Relaxed structures: Si0.125Ge0.875/Ge on Si(110)

Each layer is strained to the substrate's lattice, and an alloy is one quasirandom cell.

A superlattice of the two layers (Ge120Si8), relaxed in r2SCAN:
128
Lattice="7.682 0 0 0 10.864 0 0 0 32.5052" pbc="T T T"
Si 0.005 0.047 1.045
Ge 3.837 0.026 1.002
Ge 1.917 4.043 1.014
Ge 5.765 4.047 1.013
Ge 3.838 5.45 1.011
Ge 0.004 5.458 1
Ge 1.889 9.511 1.018
Ge 5.794 9.517 1.017
Si 0.012 1.32 3.017
Ge 3.83 1.337 3.034
Ge 5.793 2.698 3.028
Ge 0.011 6.767 3.033
Ge 3.83 6.771 3.035
Ge 5.764 8.163 3.029
Ge 1.889 2.736 3.06
Ge 1.918 8.2 3.061
Ge 0.025 0.023 5.026
Ge 5.77 4.036 5.047
Ge 3.816 5.421 5.049
Ge 5.768 9.487 5.048
Si 1.912 4.045 5.053
Ge 0.025 5.431 5.051
Si 1.913 9.496 5.053
Ge 3.816 10.861 5.051
Ge 0.008 1.311 7.093
Ge 3.832 1.336 7.068
Ge 5.768 2.724 7.077
Ge 1.913 2.752 7.051
Ge 0.009 6.767 7.069
Ge 3.833 6.775 7.069
Ge 1.913 8.203 7.051
Ge 5.77 8.174 7.078
Si 0.008 0.042 9.117
Ge 3.834 0.025 9.1
Ge 1.918 4.042 9.102
Ge 5.764 4.049 9.103
Ge 0.007 5.458 9.101
Ge 3.835 5.455 9.1
Ge 1.89 9.506 9.103
Ge 5.793 9.515 9.104
Si 0.01 1.315 11.088
Ge 3.832 1.335 11.132
Ge 1.888 2.729 11.143
Ge 5.794 2.697 11.117
Ge 0.009 6.768 11.133
Ge 3.832 6.774 11.124
Ge 1.917 8.198 11.148
Ge 5.765 8.169 11.122
Ge 0.025 0.024 13.097
Si 1.912 4.043 13.134
Ge 5.769 4.036 13.136
Ge 0.025 5.429 13.149
Ge 3.815 5.415 13.129
Si 1.913 9.495 13.139
Ge 5.769 9.488 13.143
Ge 3.815 10.86 13.149
Ge 0.011 1.333 15.146
Ge 1.92 2.763 15.14
Ge 1.918 8.196 15.134
Ge 3.83 1.334 15.167
Ge 5.762 2.727 15.168
Ge 0.011 6.763 15.169
Ge 3.83 6.761 15.15
Ge 5.763 8.159 15.163
Ge 0.003 0.023 17.19
Ge 3.838 0.027 17.204
Ge 1.922 4.049 17.197
Ge 5.76 4.052 17.197
Ge 0.003 5.458 17.207
Ge 3.838 5.463 17.198
Ge 1.922 9.477 17.195
Ge 5.76 9.48 17.196
Ge 3.843 1.332 19.244
Ge 7.68 1.332 19.234
Ge 1.921 2.739 19.236
Ge 5.761 2.745 19.239
Ge 3.843 6.765 19.242
Ge 7.68 6.766 19.245
Ge 1.92 8.172 19.238
Ge 5.761 8.178 19.241
Ge 0 0.028 21.28
Ge 3.841 0.027 21.284
Ge 1.92 4.048 21.278
Ge 5.762 4.048 21.283
Ge 0 5.458 21.284
Ge 3.841 5.458 21.283
Ge 1.92 9.482 21.278
Ge 5.762 9.482 21.283
Ge 0 1.333 23.326
Ge 3.841 1.334 23.323
Ge 1.92 2.743 23.321
Ge 5.762 2.741 23.323
Ge 0 6.766 23.322
Ge 3.841 6.766 23.324
Ge 1.92 8.176 23.321
Ge 5.762 8.175 23.323
Ge 0 0.029 25.372
Ge 3.841 0.027 25.362
Ge 1.92 4.049 25.363
Ge 5.762 4.05 25.363
Ge 0 5.458 25.361
Ge 3.841 5.458 25.364
Ge 1.92 9.482 25.364
Ge 5.762 9.483 25.364
Ge 0 1.336 27.417
Ge 3.841 1.335 27.4
Ge 1.921 2.746 27.406
Ge 5.761 2.744 27.404
Ge 0 6.766 27.399
Ge 3.841 6.763 27.406
Ge 1.921 8.174 27.404
Ge 5.761 8.173 27.402
Ge 3.841 0.027 29.437
Ge 5.763 4.05 29.445
Ge 1.919 4.051 29.449
Ge -0.001 5.46 29.437
Ge 1.921 9.482 29.445
Ge 5.761 9.482 29.44
Ge 0 0.026 29.462
Ge 3.842 5.463 29.454
Ge 3.843 1.336 31.473
Ge 7.68 1.31 31.526
Ge 1.914 2.732 31.484
Ge 5.768 2.738 31.482
Ge 3.843 6.78 31.493
Ge 7.68 6.769 31.472
Ge 1.914 8.183 31.491
Ge 5.768 8.19 31.488
